Relaxed structures from a DFT study of an O vacancy near the interface of amorphous HfO2 on amorphous In3GaZn2O8

They can include metastable forms and reference structures, such as a clean host or a free molecule. Learned potentials proposed many of the starting structures, and made any amorphous part.

A reaction's end (Ga10H2Hf40In30O159Zn20), relaxed in r2SCAN:
261
Lattice="11 0 0 0 11 0 0 0 26.6804" pbc="T T T"
O 7.865 1.181 0.052
In 1.776 9.183 0.157
H 7.618 3.441 0.271
O 4.469 5.504 0.264
O 3.579 8.198 0.538
O 4.13 0.202 0.557
Ga 0.86 4.091 0.701
O 10.51 5.423 0.919
In 9.672 1.818 0.996
Zn 4.894 1.913 1.085
O 0.455 7.766 1.068
O 6.787 9.779 1.179
O 8.882 7.488 1.622
O 6.991 5.504 1.678
O 0.552 2.614 1.832
Zn 6.962 7.759 1.793
In 9.931 9.373 1.794
O 0.899 10.257 1.755
O 1.993 5.059 1.908
In 3.764 6.487 1.983
In 4.713 9.676 1.977
Zn 7.223 0.439 2.107
O 9.198 0.245 2.414
In 1.814 1.019 2.425
O 6.37 2.321 2.377
In 8.915 5.318 2.399
Ga 0.81 6.45 2.391
O 3.53 2.268 2.505
Zn 5.931 4.155 2.503
O 9.116 3.206 2.772
O 5.274 7.758 2.795
O 2.228 7.349 3.177
O 3.132 10.473 3.221
Zn 3.017 3.923 3.371
O 4.609 5.104 3.479
O 5.831 10.835 3.504
O 10.597 5.913 3.664
Zn 4.374 1.026 3.888
Zn 7.685 2.417 3.923
O 10.47 9.088 3.91
In 1.685 9.154 3.93
In 10.939 3.522 4.033
O 0.649 1.385 4.262
O 7.985 5.697 4.306
In 9.97 0.103 4.555
O 7.313 8.197 4.641
In 5.764 6.65 4.676
In 9.29 7.432 4.696
O 8.05 0.74 4.932
O 1.838 3.957 4.868
In 6.661 9.999 5.297
O 3.52 1.461 5.504
O 7.032 3.128 5.64
O 9.785 3.726 5.721
O 3.892 6.923 5.787
Ga 8.082 4.684 5.889
O 1.911 9.085 5.981
In 1.556 1.397 6.256
In 2.621 5.296 6.279
O 6.324 5.542 6.356
O 4.779 9.748 6.375
O 10.768 0.111 6.542
O 9.851 8.046 6.587
Ga 3.483 8.44 6.726
Zn 5.486 3.608 6.849
Ga 4.263 0.465 6.884
In 7.649 1.476 6.945
Zn 0.32 9.22 7.044
O 7.503 10.389 7.191
O 5.587 1.597 7.426
O 3.816 4.21 7.533
O 8.774 5.378 7.511
O 1.001 5.626 7.489
In 10.561 4.064 7.722
O 2.732 0.411 7.879
O 0.859 2.372 7.99
Ga 9.117 7.132 7.963
O 9.083 2.353 8.114
Zn 6.456 6.051 8.175
O 3.056 8.11 8.536
In 10.344 0.622 8.585
O 6.362 4.059 8.787
O 7.52 7.631 8.773
O 0.558 9.788 8.93
Zn 1.406 6.722 9.035
In 7.05 9.756 9.101
O 10.388 7.069 9.3
Zn 5.423 1.348 9.422
Zn 2.121 2.079 9.431
In 2.667 9.995 9.492
In 4.365 4.458 9.57
O 4.929 10.422 9.624
O 7.285 1.165 9.723
O 9.098 10.057 9.748
In 8.036 3.371 9.766
O 10.059 4.28 9.84
O 5.354 6.394 9.793
O 4.005 2.463 9.945
O 2.693 5.655 10.21
Ga 10.534 8.819 10.301
O 10.459 1.247 10.547
In 3.761 7.399 10.653
O 2.324 0.543 10.804
Ga 9.8 5.952 10.801
O 1.302 7.915 10.772
In 7.005 7.117 11.045
O 1.657 3.022 11.228
O 8 5.304 11.163
O 6.622 9.142 11.159
In 8.558 0.588 11.261
O 9.167 7.701 11.363
In 10.621 3.073 11.649
O 3.507 9.174 11.646
Ga 5.126 10.16 11.586
O 8.51 2.717 11.78
Zn 0.761 0.406 11.874
In 3.583 1.961 12
O 4.051 4.093 12.121
In 2.06 4.867 12.086
O 10.846 9.706 12.107
O 10.888 5.292 12.191
O 5.442 0.902 12.278
O 5.274 6.837 12.488
In 1.397 8.36 12.812
Zn 8.092 4.277 12.876
O 8.076 10.722 13.044
In 9.144 8.822 13.134
O 10.812 1.499 13.202
Ga 5.018 5.165 13.206
O 2.292 6.493 13.445
O 2.626 1.036 13.65
O 6.424 4.131 13.733
O 5.227 9.869 13.71
O 1.202 3.904 13.96
O 10.703 7.591 13.954
O 7.681 7.67 13.988
Zn 5.817 8.03 13.98
Hf 6.408 0.389 14.231
O 9.251 4.676 14.369
Hf 0.076 5.663 14.36
Zn 3.405 10.38 14.36
Zn 9.806 0.684 14.715
Hf 1.171 2.051 14.726
O 2.274 8.775 14.739
O 5.197 1.927 15.045
O 4.37 5.288 14.981
Hf 3.147 6.919 15.361
O 8.163 0.199 15.451
Zn 8.295 6.722 15.49
O 0.531 10.994 15.477
O 10.353 2.407 15.71
Hf 5.851 3.864 15.686
O 4.885 7.989 15.692
O 1.509 5.825 15.913
O 5.886 10.798 16.221
O 2.386 2.392 16.341
O 7.531 2.703 16.282
Hf 9.207 3.921 16.334
O 7.037 5.379 16.321
O 10.01 5.972 16.271
O 3.211 10.698 16.323
Hf 1.425 9.697 16.653
Hf 4.346 1.259 16.813
O 7.645 7.939 16.989
Hf 5.848 8.943 17.235
Hf 7.806 0.845 17.308
O 4.799 3.363 17.326
O 2.531 7.736 17.294
O 10.847 8.27 17.314
O 10.969 4.009 17.646
Hf 0.599 6.362 17.644
O 9.58 10.695 17.899
Hf 1.75 3.119 18.069
O 8.534 4.544 18.185
O 5.941 1.256 18.297
Hf 7.008 5.973 18.308
O 5.278 7.3 18.334
Hf 9.097 8.742 18.264
O 7.28 10.019 18.475
O 1.756 10.292 18.527
O 3.306 1.855 18.701
O 8.922 1.928 18.67
O 2.111 5.02 18.705
O 4.706 9.771 18.814
Hf 3.469 8.099 19.146
O 0.597 1.915 19.285
Hf 5.203 2.97 19.382
Hf 9.875 3.612 19.444
O 5.972 4.782 19.431
O 8.29 7.126 19.382
O 10.627 5.86 19.469
O 1.451 7.643 19.717
Hf 9.911 0.396 19.8
Hf 2.543 0.442 20.01
O 10.057 9.157 20.02
Hf 6.21 10.963 20.098
O 6.742 2.192 20.537
O 3.676 6.599 20.508
Hf 1.541 5.73 20.586
O 4.525 0.941 20.692
O 8.594 4.506 20.732
O 2.974 9.513 20.797
O 0.476 3.997 20.935
O 8.168 10.837 20.897
O 0.606 0.024 20.992
O 4.175 3.612 21.015
Hf 9.312 6.348 21.046
O 9.564 2.11 21.19
Hf 0.739 8.946 21.237
O 2.32 1.8 21.605
O 5.972 9.644 21.684
O 0.154 6.92 21.899
Hf 0.433 2.188 21.984
Hf 7.592 3.205 22.013
Hf 4.47 5.412 22
O 7.988 7.566 21.963
O 6.481 4.936 22.322
O 2.361 5.602 22.435
Hf 8.045 9.521 22.504
Hf 4.115 2.087 22.552
Hf 4.123 9.112 22.57
O 10.122 9.355 22.754
O 2.054 8.519 22.861
O 9.012 5.431 22.994
O 4.022 0.033 23.099
O 6.121 2.068 23.125
O 4.965 7.208 23.065
O 4.1 4.011 23.484
O 0.303 0.812 23.595
Hf 7.266 6.416 23.604
O 0.383 3.327 23.678
Hf 1.438 6.826 23.761
O 8.356 2.962 24.021
O 7.247 8.426 24.159
O 8.428 10.732 24.235
O 3.138 1.915 24.519
Hf 9.836 4.334 24.515
Hf 10.435 10.239 24.622
O 4.029 9.067 24.691
O 5.799 5.611 24.863
Hf 6.965 1.765 25.036
O 0.064 5.902 24.952
O 2.917 6.186 24.964
O 5.978 0.005 25.167
Hf 3.874 0.091 25.172
Hf 1.027 1.87 25.183
O 0.47 8.401 25.169
Hf 3.925 4.147 25.445
O 8.492 5.965 25.457
Hf 4.561 7.275 25.466
O 1.907 10.829 25.538
Hf 7.285 9.593 25.861
O 5.414 2.769 25.994
O 10.648 0.652 26.131
O 10.502 3.213 26.127
O 2.135 3.494 26.175
O 9.278 9.121 26.232
Hf 10.086 7.109 26.324
O 6.298 7.8 26.447
Zn 6.757 5.723 26.528
H 8.094 3.89 26.586

A reaction's end (Ga10H2Hf40In30O159Zn20), relaxed in r2SCAN:
261
Lattice="11 0 0 0 11 0 0 0 26.6804" pbc="T T T"
In 1.67 9.24 0.229
O 4.269 5.673 0.326
O 4.994 0.014 0.491
Ga 0.802 4.071 0.74
O 3.427 8.239 0.689
H 8.362 3.48 0.8
O 10.492 5.381 0.928
In 9.426 1.991 0.968
Zn 5.023 1.87 1.088
O 0.405 7.736 1.058
O 6.923 5.357 1.437
Zn 6.882 7.4 1.482
O 7.391 9.679 1.454
O 8.84 7.335 1.556
O 0.439 2.6 1.846
In 9.556 9.425 1.754
In 4.784 9.493 1.93
O 0.627 10.187 1.86
In 1.74 0.969 2.025
O 1.901 5.007 2.014
In 3.612 6.482 2.103
Zn 7.162 0.397 2.343
In 8.825 5.152 2.317
O 9.168 0.448 2.44
O 3.481 2.147 2.381
Zn 5.886 4.119 2.428
Ga 0.679 6.425 2.377
O 6.335 2.259 2.569
O 5.317 7.612 2.767
O 3.042 10.41 2.898
O 9.139 3.202 3.108
Zn 3.001 3.782 3.31
O 2.056 7.328 3.264
O 4.565 5.007 3.472
O 5.712 10.676 3.53
O 10.459 5.908 3.648
In 1.471 9.229 3.688
Zn 4.176 0.845 3.791
O 10.205 9.117 3.868
Zn 7.635 2.438 4.05
In 10.969 3.474 4.089
O 0.669 1.302 4.227
O 7.858 5.619 4.26
In 9.897 0.179 4.471
In 9.197 7.375 4.633
In 5.745 6.566 4.662
O 1.862 3.923 4.84
O 7.245 8.105 4.833
O 7.944 0.67 4.964
In 6.596 9.937 5.327
O 3.464 1.348 5.46
O 3.804 6.915 5.665
O 1.806 9.291 5.744
O 7.061 3.107 5.782
O 9.824 3.773 5.78
Ga 8.088 4.678 5.908
In 1.509 1.194 6.212
In 2.607 5.271 6.25
O 4.702 9.718 6.319
O 6.284 5.529 6.387
O 10.626 0.079 6.488
O 9.863 7.924 6.533
Ga 3.318 8.473 6.511
Ga 4.222 0.425 6.877
Zn 5.487 3.603 6.908
Zn 0.26 9.194 6.942
In 7.608 1.407 7.017
O 7.419 10.335 7.221
O 5.531 1.563 7.423
O 3.804 4.226 7.536
O 1.02 5.563 7.508
O 8.734 5.333 7.559
In 10.58 4.021 7.739
O 2.704 0.321 7.887
O 0.845 2.271 7.935
Ga 9.127 7.08 7.954
O 9.067 2.323 8.125
Zn 6.392 6.06 8.202
O 2.85 8.107 8.263
In 10.329 0.6 8.562
O 6.315 4.077 8.836
O 7.526 7.587 8.783
O 0.481 9.771 8.832
Zn 1.478 6.761 8.989
In 7.005 9.689 9.121
Zn 2.142 1.942 9.349
O 10.407 7.043 9.294
Zn 5.383 1.299 9.423
In 2.627 9.809 9.505
In 4.307 4.473 9.584
O 4.927 10.37 9.629
O 7.254 1.179 9.701
O 9.051 10.038 9.74
In 8.012 3.371 9.762
O 10.059 4.252 9.834
O 3.979 2.45 9.907
O 5.286 6.432 9.855
O 2.655 5.676 10.26
Ga 10.511 8.817 10.254
O 10.437 1.209 10.529
O 2.318 0.456 10.745
O 1.342 8.058 10.696
Ga 9.814 5.929 10.793
In 7.025 7.082 11.024
In 3.787 7.217 11.121
In 8.524 0.569 11.24
O 1.664 2.968 11.213
O 8.019 5.272 11.178
O 6.631 9.106 11.189
O 9.174 7.677 11.353
In 10.614 3.04 11.602
Ga 5.133 10.134 11.595
O 3.527 9.158 11.673
Zn 0.767 0.399 11.845
O 8.497 2.694 11.768
In 3.568 1.923 11.947
O 4.074 4.086 12.101
In 2.047 4.803 12.12
O 10.823 9.709 12.089
O 10.891 5.262 12.19
O 5.438 0.891 12.257
O 5.415 6.783 12.573
In 1.391 8.388 12.787
Zn 8.079 4.226 12.902
O 8.08 10.71 13.039
In 9.158 8.815 13.117
O 10.848 1.525 13.17
O 2.603 6.609 13.211
Ga 5.015 5.109 13.264
O 2.645 1.008 13.609
O 5.233 9.855 13.709
O 6.428 4.101 13.8
O 10.75 7.538 13.882
O 1.255 3.95 13.979
Zn 5.893 8.05 14.043
O 7.749 7.712 14.08
Hf 6.396 0.409 14.229
O 9.235 4.611 14.402
Hf 0.009 5.623 14.377
Zn 3.415 10.378 14.382
Zn 9.815 0.73 14.68
Hf 1.212 2.053 14.704
O 2.265 8.788 14.711
O 4.356 5.3 15.008
O 5.235 1.934 15.096
Hf 3.185 6.993 15.339
O 8.131 0.384 15.404
O 0.54 10.982 15.396
Zn 8.31 6.73 15.576
O 10.446 2.426 15.682
O 4.921 7.999 15.732
Hf 5.857 3.893 15.768
O 1.521 5.944 15.836
O 2.498 2.38 16.25
O 5.889 10.76 16.207
O 10.024 5.962 16.258
O 7.529 2.786 16.351
Hf 9.274 3.881 16.412
O 7.006 5.431 16.384
O 3.184 10.694 16.362
Hf 1.379 9.745 16.666
Hf 4.388 1.22 16.843
O 7.67 7.943 17.062
Hf 7.861 0.903 17.315
O 2.557 7.819 17.312
O 10.857 8.275 17.332
Hf 5.869 8.96 17.29
O 4.705 3.422 17.37
O 0.176 4.117 17.583
Hf 0.651 6.386 17.655
O 9.589 10.674 17.655
Hf 2.041 3.289 17.944
O 8.669 4.628 18.213
O 5.998 1.29 18.297
O 9.242 2.038 18.319
Hf 9.11 8.802 18.317
Hf 7.106 5.999 18.359
O 5.335 7.312 18.413
O 7.312 10.059 18.516
O 1.408 10.609 18.505
O 3.407 1.85 18.693
O 2.229 5.19 18.707
O 4.639 9.802 18.758
O 0.882 2.092 19.069
Hf 3.529 8.06 19.201
Hf 10.531 0.511 19.291
Hf 5.246 2.973 19.438
Hf 10.095 3.648 19.427
O 6.113 4.738 19.427
O 10.696 5.854 19.504
O 8.373 7.175 19.472
O 1.482 7.702 19.743
O 10.158 9.397 19.93
Hf 2.662 0.521 20.081
Hf 6.27 10.98 20.169
O 6.836 2.236 20.507
Hf 1.552 5.767 20.632
O 3.706 6.635 20.626
O 8.755 4.448 20.746
O 4.597 1.037 20.767
O 9.924 1.931 20.756
O 3.002 9.561 20.759
O 0.784 0.096 21.003
O 0.578 3.976 20.977
O 4.312 3.695 21.119
Hf 9.31 6.335 21.14
O 8.015 10.845 21.063
Hf 0.732 9.021 21.243
O 2.37 1.909 21.608
O 5.858 9.585 21.679
O 0.126 6.951 21.89
Hf 0.442 2.119 22.043
Hf 7.484 3.43 21.952
O 7.995 7.574 22.053
Hf 4.423 5.505 22.187
O 6.436 5.129 22.404
O 2.307 5.647 22.504
Hf 7.982 9.526 22.524
Hf 4.055 9.167 22.647
Hf 4.119 2.17 22.664
O 10.112 9.364 22.727
O 2.022 8.558 22.834
O 8.903 5.403 23.047
O 3.969 0.09 23.156
O 6.149 2.29 23.188
O 4.886 7.304 23.264
O 8.769 2.678 23.377
O 4.063 4.076 23.611
O 0.581 0.675 23.683
O 0.422 3.273 23.729
Hf 7.263 6.542 23.801
Hf 1.389 6.883 23.815
O 8.498 10.89 24.133
O 7.277 8.549 24.308
Hf 9.771 4.252 24.496
Hf 7.432 1.602 24.638
O 3.214 1.931 24.617
Hf 10.414 10.231 24.594
O 6.048 0.103 24.838
O 3.828 9.162 24.82
O 10.96 5.922 24.892
O 2.829 6.277 25.014
O 5.819 5.749 25.067
O 0.545 8.524 25.189
Hf 4.038 0.126 25.265
Hf 1.079 1.878 25.275
H 7.89 3.521 25.33
O 8.452 6.019 25.5
Hf 3.858 4.229 25.59
Hf 4.508 7.311 25.602
Hf 7.223 9.842 26.048
O 10.707 0.582 26.111
O 10.533 3.159 26.082
O 9.236 9.12 26.17
O 5.365 3.104 26.322
O 2.115 3.5 26.275
Zn 6.921 4.576 26.318
O 2.281 0.292 26.449
Hf 10.005 7.102 26.351
O 7.832 0.949 26.526
O 5.997 8.278 26.615
